Relaxed structures from a DFT study of interstitial Cl in amorphous In-Ga-Zn oxide (In:Ga:Zn = 5:1:6)

They can include metastable forms and reference structures, such as a clean host or a free molecule. Learned potentials proposed many of the starting structures, and made any amorphous part.

A periodic cell (ClGa6In30O90Zn36, charge -1), relaxed in r2SCAN:
163
Lattice="12.7773 0 0 0 12.7773 0 0 0 12.7773" pbc="T T T"
In 1.86 4.737 0.038
O 12.455 4.042 0.109
Zn 5.057 8.767 0.058
O 7.627 0.127 0.292
O 11.558 8.5 0.29
O 0.926 6.581 0.402
Zn 4.265 12.052 0.357
In 0.922 8.685 0.591
O 4.247 4.059 0.674
Zn 9.042 11.543 0.697
In 8.408 5.11 0.828
O 7.8 7.031 0.809
Zn 5.139 2.396 1.037
O 9.085 9.695 1.094
O 2.604 12.639 1.324
O 10.229 1.774 1.47
O 10.454 5.498 1.534
Zn 11.805 12.741 1.457
O 6.902 2.358 1.658
In 2.041 1.93 1.774
O 12.687 10.8 1.754
In 11.47 3.372 1.866
O 5.59 8.806 1.931
O 5.411 11.985 2.005
Zn 6.85 0.466 2.094
O 2.051 4.177 2.118
O 4.599 6.302 2.072
In 10.97 9.594 2.112
O 0.032 1.587 2.239
O 10.177 11.905 2.311
Ga 3.863 4.671 2.432
O 1.99 8.8 2.366
In 6.533 6.993 2.477
Zn 3.796 8.14 2.492
O 3.954 1.884 2.731
O 7.438 5.004 2.688
O 12.216 7.675 2.799
Zn 5.988 10.36 3.066
Zn 1.228 10.58 3.143
Ga 11.217 6.186 3.177
Zn 9.797 1.184 3.328
Zn 7.428 3.098 3.313
In 3.695 12.408 3.29
O 12.043 4.55 3.47
O 7.998 0.385 3.651
O 4.106 10.374 3.74
O 9.316 3.148 3.924
Zn 1.111 4.162 3.865
Zn 9.077 11.355 3.939
Zn 0.157 0.945 4.149
In 1.176 7.565 4.104
O 4.118 4.267 4.184
O 10.414 9.638 4.217
O 1.61 12.267 4.156
O 7.509 10.141 4.261
Zn 8.358 5.412 4.358
O 9.916 6.553 4.414
O 7.288 7.205 4.386
O 3.416 7.481 4.352
O 1.46 2.381 4.486
Zn 8.844 8.452 4.475
Ga 4.547 2.44 4.566
O 4.894 0.494 4.82
O 11.118 0.965 4.824
O 6.379 2.716 4.931
O 1.025 9.624 4.903
O 1.611 5.615 5.016
In 3.761 9.25 5.424
In 7.129 0.675 5.539
O 12.322 7.184 5.58
In 3.617 5.746 5.747
In 11.88 9.242 5.756
In 9.877 3.178 5.887
O 8.882 11.899 5.894
Ga 1.988 2.276 6.225
In 1.367 11.483 6.227
O 3.798 2.471 6.308
O 8.413 4.871 6.296
Zn 10.663 6.357 6.259
Zn 0.351 5.346 6.485
O 5.641 5.582 6.468
In 6.943 7.149 6.49
O 8.666 8.435 6.506
In 7.484 10.329 6.486
Zn 4.337 12.525 6.515
Zn 6.742 3.733 6.646
O 5.666 8.888 6.605
O 3.307 10.907 6.558
O 11.317 4.48 6.736
O 12.043 11.243 6.703
In 10.589 12.72 6.668
O 8.045 2.053 6.886
O 2.931 7.847 6.929
O 6.302 12.038 6.913
O 1.417 0.692 6.974
O 1.08 3.495 7.261
O 10.604 1.916 7.453
O 3.359 4.969 7.709
O 0.03 8.918 7.654
Ga 1.438 7.855 8.09
Zn 4.411 2.477 8.24
Zn 8.873 5.338 8.207
O 10.354 6.701 8.192
In 12.196 2.832 8.267
O 0.743 6.139 8.277
In 4.39 8.604 8.303
O 4.221 0.493 8.353
Zn 5.093 5.322 8.436
O 8.013 10.071 8.545
O 5.992 3.585 8.585
O 7.55 6.781 8.659
In 9.054 8.268 8.746
Zn 12.586 10.484 8.694
In 8.801 1.78 8.834
O 1.563 11.232 8.807
Zn 5.631 12.013 8.758
O 9.773 12.703 8.883
In 2.081 0.483 9.019
In 1.953 4.442 9.114
O 8.873 3.826 9.34
O 4.672 10.374 9.317
Zn 11.823 6.018 9.408
O 4.887 6.943 9.451
O 2.572 8.482 9.521
O 0.103 1.237 9.617
O 2.877 2.495 9.562
O 12.672 4.036 9.892
O 11.33 10.77 10.076
In 8.929 11.135 10.061
Zn 7.069 3.76 10.393
O 6.806 11.896 10.381
Zn 6.572 6.922 10.463
Cl 12.774 7.906 10.503
In 2.777 10.49 10.469
In 11.383 0.029 10.565
O 7.551 1.806 10.657
Zn 3.215 7.029 10.674
O 9.312 9.04 10.767
Zn 5.935 10.181 10.791
Zn 10.11 4.051 10.887
O 2.58 5.23 10.934
O 10.645 2.109 10.989
O 10.652 5.848 11.026
O 2.594 12.621 11.047
Zn 3.31 1.694 11.324
Zn 11.154 9.326 11.372
In 0.006 2.445 11.503
O 6.497 5.246 11.456
O 6.628 8.583 11.508
Ga 6.582 0.514 11.568
O 9.681 12.255 11.731
O 1.446 10.18 12.063
O 4.425 10.477 12.072
O 4.961 1.082 12.26
O 8.82 3.674 12.316
O 12.519 0.371 12.384
O 3.975 7.275 12.391
In 9.117 1.624 12.481
O 1.948 2.539 12.472
Zn 8.326 8.561 12.522
Zn 4.973 5.649 12.585
Zn 1.35 12.037 12.621
In 11.705 6.26 12.736

A periodic cell (ClGa6In30O90Zn36, charge -1), relaxed in HSE06:
163
Lattice="12.7773 0 0 0 12.7773 0 0 0 12.7773" pbc="T T T"
In 1.837 4.742 0.032
O 12.473 4.037 0.091
Zn 5.064 8.719 0.057
O 7.654 0.16 0.289
O 11.557 8.503 0.295
O 0.921 6.592 0.372
Zn 4.288 12.04 0.356
In 0.906 8.69 0.614
O 4.295 4.055 0.705
Zn 9.046 11.529 0.677
O 7.762 6.964 0.778
In 8.472 5.087 0.899
Zn 5.155 2.375 1.047
O 9.087 9.676 1.075
O 2.627 12.633 1.319
O 10.245 1.806 1.496
O 10.487 5.516 1.522
Zn 11.81 12.728 1.456
In 2.067 1.918 1.741
O 6.897 2.346 1.711
In 11.539 3.358 1.843
O 12.678 10.788 1.76
O 5.592 8.783 1.933
O 5.432 11.976 2.006
Zn 6.877 0.455 2.109
O 2.06 4.166 2.091
In 10.959 9.607 2.111
O 0.069 1.584 2.212
O 4.568 6.315 2.189
O 10.176 11.883 2.281
Ga 3.862 4.67 2.435
O 1.983 8.794 2.372
In 6.515 6.959 2.459
Zn 3.796 8.15 2.547
O 3.942 1.869 2.732
O 7.467 4.998 2.718
O 12.229 7.665 2.808
Zn 5.993 10.337 3.065
Zn 1.238 10.575 3.133
Ga 11.231 6.18 3.178
In 3.72 12.397 3.282
Zn 9.812 1.217 3.358
Zn 7.438 3.094 3.352
O 12.057 4.543 3.439
O 8.018 0.39 3.674
O 4.113 10.365 3.751
Zn 1.129 4.162 3.851
Zn 9.096 11.371 3.95
O 9.314 3.125 3.997
Zn 0.184 0.944 4.119
In 1.163 7.582 4.123
O 1.64 12.266 4.13
O 4.078 4.239 4.191
O 10.428 9.637 4.216
O 7.519 10.159 4.271
Zn 8.35 5.457 4.388
O 9.931 6.554 4.411
O 7.278 7.223 4.364
O 3.372 7.515 4.41
O 1.44 2.389 4.506
Zn 8.836 8.472 4.476
Ga 4.534 2.422 4.568
O 4.906 0.488 4.804
O 11.159 0.855 4.781
O 1.01 9.645 4.904
O 6.359 2.71 4.955
O 1.592 5.622 5.01
In 7.143 0.686 5.548
In 3.747 9.28 5.453
O 12.325 7.214 5.592
In 3.597 5.747 5.722
In 11.889 9.261 5.763
In 9.833 3.231 5.949
O 8.896 11.911 5.911
Ga 1.968 2.271 6.235
In 1.355 11.515 6.176
O 3.777 2.418 6.305
O 8.383 4.883 6.311
Zn 10.675 6.379 6.264
O 5.61 5.63 6.442
Zn 0.355 5.346 6.502
In 6.899 7.196 6.468
O 8.624 8.449 6.497
In 7.49 10.354 6.48
O 3.277 10.952 6.537
Zn 4.34 12.552 6.515
Zn 6.719 3.745 6.637
O 5.638 8.921 6.622
In 10.613 12.726 6.64
O 12.061 11.253 6.705
O 11.3 4.506 6.755
O 8.057 2.054 6.896
O 6.31 12.054 6.91
O 1.407 0.686 6.989
O 2.898 7.907 6.962
O 1.062 3.49 7.266
O 10.631 1.915 7.418
O 3.325 4.968 7.676
O 12.77 8.918 7.673
Ga 1.414 7.876 8.116
Zn 4.389 2.458 8.231
Zn 8.852 5.369 8.216
O 10.328 6.731 8.194
In 12.205 2.807 8.279
O 0.741 6.148 8.293
In 4.359 8.613 8.317
O 4.222 0.479 8.369
Zn 5.058 5.334 8.398
O 5.959 3.589 8.532
O 8.056 10.108 8.52
O 7.53 6.815 8.63
In 9.029 8.288 8.73
Zn 12.595 10.5 8.697
In 8.822 1.774 8.823
Zn 5.631 11.993 8.758
O 1.572 11.225 8.863
O 9.799 12.726 8.889
In 2.086 0.461 9.024
In 1.95 4.44 9.111
O 8.89 3.82 9.313
O 4.666 10.364 9.332
Zn 11.809 6.034 9.396
O 4.859 6.948 9.424
O 0.103 1.223 9.625
O 2.865 2.485 9.552
O 2.554 8.481 9.556
O 12.691 4.009 9.884
In 8.952 11.149 10.047
O 11.332 10.789 10.083
Zn 7.046 3.726 10.303
Zn 6.548 6.933 10.427
O 6.818 11.889 10.39
Cl 12.761 7.915 10.509
In 2.776 10.481 10.495
In 11.386 0.033 10.58
O 7.565 1.802 10.623
Zn 3.208 7.022 10.688
O 9.301 9.049 10.745
Zn 5.927 10.191 10.815
Zn 10.073 4.05 10.903
O 2.587 5.206 10.938
O 10.661 2.114 11.022
O 10.674 5.83 11.028
O 2.609 12.617 11.052
Zn 3.32 1.685 11.315
O 6.448 5.211 11.312
Zn 11.136 9.325 11.366
In 0.022 2.441 11.49
O 6.626 8.576 11.496
Ga 6.614 0.523 11.559
O 9.68 12.26 11.722
O 1.462 10.168 12.092
O 4.42 10.447 12.088
O 4.988 1.078 12.249
O 12.527 0.37 12.382
O 8.807 3.67 12.352
O 4.019 7.204 12.393
In 9.146 1.633 12.504
O 1.959 2.543 12.462
Zn 4.963 5.546 12.459
Zn 8.31 8.528 12.523
Zn 1.363 12.036 12.616
In 11.71 6.28 12.722

A periodic cell (Ga6In30O90Zn36), relaxed in r2SCAN:
162
Lattice="12.7773 0 0 0 12.7773 0 0 0 12.7773" pbc="T T T"
In 1.864 4.724 0.009
O 12.451 4.049 0.072
O 0.987 6.642 0.089
O 11.624 8.414 0.087
Zn 5.08 8.722 0.075
O 7.644 0.096 0.274
Zn 4.253 12.03 0.345
In 0.915 8.711 0.637
O 4.309 4.053 0.682
In 8.328 5.133 0.725
Zn 9.072 11.528 0.681
O 7.77 7.061 0.791
Zn 5.144 2.356 1.043
O 9.189 9.664 1.006
O 2.583 12.613 1.305
Zn 11.704 0.097 1.406
O 10.239 1.691 1.446
O 10.431 5.546 1.467
O 6.941 2.345 1.603
O 12.76 10.618 1.689
In 2.029 1.918 1.755
In 11.368 3.403 1.793
O 5.603 8.809 1.938
O 5.411 11.981 1.99
Zn 6.868 0.449 2.073
O 2.058 4.197 2.08
In 10.991 9.573 2.115
O 0.014 1.632 2.219
O 4.56 6.334 2.184
O 10.243 11.832 2.289
Ga 3.867 4.678 2.408
O 1.995 8.726 2.416
In 6.518 6.981 2.472
O 7.449 5.004 2.643
Zn 3.825 8.177 2.592
O 3.946 1.862 2.695
O 12.209 7.676 2.718
Ga 11.189 6.198 3.102
Zn 5.986 10.366 3.063
Zn 1.211 10.557 3.164
Zn 9.791 1.199 3.341
Zn 7.446 3.106 3.264
In 3.687 12.39 3.268
O 12.023 4.566 3.385
O 8.024 0.355 3.625
O 4.084 10.345 3.721
Zn 1.072 4.166 3.813
O 9.343 3.149 3.885
Zn 9.103 11.336 3.935
Zn 0.14 0.988 4.119
In 1.169 7.578 4.136
O 1.579 12.283 4.108
O 4.124 4.22 4.154
O 10.423 9.627 4.236
Zn 8.362 5.416 4.328
O 7.51 10.135 4.25
O 9.929 6.562 4.379
O 7.289 7.189 4.381
O 1.459 2.401 4.471
Ga 4.578 2.414 4.537
O 3.422 7.507 4.465
Zn 8.844 8.443 4.47
O 4.921 0.496 4.767
O 11.11 0.984 4.832
O 6.416 2.699 4.896
O 0.984 9.646 4.946
O 1.603 5.604 4.982
In 7.173 0.672 5.529
In 3.751 9.305 5.48
O 12.356 7.21 5.607
In 3.64 5.694 5.664
In 11.855 9.243 5.829
In 9.924 3.175 5.858
O 8.888 11.893 5.883
Ga 2.015 2.303 6.201
Zn 10.678 6.325 6.203
In 1.357 11.554 6.172
O 3.832 2.455 6.304
O 8.446 4.838 6.254
O 5.654 5.541 6.442
Zn 0.392 5.36 6.5
In 6.898 7.162 6.474
O 8.629 8.439 6.492
In 7.467 10.326 6.469
O 3.301 11.032 6.483
Zn 4.366 12.606 6.488
Zn 6.772 3.717 6.612
O 11.364 4.482 6.697
O 5.612 8.875 6.655
O 12.058 11.249 6.726
In 10.582 12.718 6.67
O 8.068 2.049 6.904
O 6.303 12.04 6.891
O 1.376 0.75 6.976
O 2.787 8.05 7.008
O 1.127 3.535 7.248
O 10.634 1.92 7.45
O 3.299 5.116 7.665
O 12.555 8.825 7.862
O 10.318 6.684 8.122
In 12.292 2.736 8.236
Zn 8.842 5.333 8.159
Ga 1.337 7.916 8.155
Zn 4.444 2.423 8.253
O 4.238 0.466 8.361
Zn 5.057 5.326 8.388
O 0.71 6.175 8.377
In 4.309 8.542 8.36
O 7.983 10.068 8.527
O 5.971 3.595 8.568
O 7.521 6.77 8.641
In 9.038 8.262 8.705
Zn 12.603 10.552 8.663
Zn 5.616 11.935 8.725
O 1.603 11.192 8.752
In 8.88 1.798 8.855
O 9.788 12.679 8.863
In 2.11 0.443 9.002
In 1.985 4.434 9.111
O 8.882 3.855 9.348
Zn 11.802 5.981 9.277
O 4.615 10.325 9.328
O 2.891 2.474 9.535
O 4.851 6.902 9.491
O 0.133 1.167 9.611
O 2.388 8.417 9.67
O 12.71 3.962 9.865
In 8.893 11.127 10.037
O 11.364 10.741 10.075
Zn 7.045 3.756 10.289
O 6.776 11.886 10.37
Zn 6.566 6.917 10.454
In 2.74 10.465 10.487
In 11.381 0.006 10.552
O 7.578 1.827 10.697
O 9.333 9.026 10.714
Zn 10.189 4.095 10.834
Zn 3.145 7.001 10.754
Zn 5.889 10.18 10.81
O 10.636 2.083 10.899
O 2.693 5.137 10.931
O 10.797 5.927 10.897
O 2.576 12.593 11.043
Zn 3.301 1.665 11.312
Zn 11.15 9.401 11.377
In 0.015 2.424 11.476
O 6.653 5.212 11.487
O 6.636 8.586 11.482
Ga 6.582 0.504 11.562
O 9.679 12.23 11.697
O 1.335 10.148 11.993
O 4.378 10.423 12.093
O 4.957 1.058 12.249
O 12.504 0.368 12.378
In 9.11 1.63 12.438
O 9.153 3.703 12.43
O 4.072 7.193 12.389
O 1.949 2.526 12.457
Zn 5.013 5.555 12.484
Zn 8.34 8.549 12.473
Zn 1.312 11.992 12.635
In 11.734 6.236 12.7
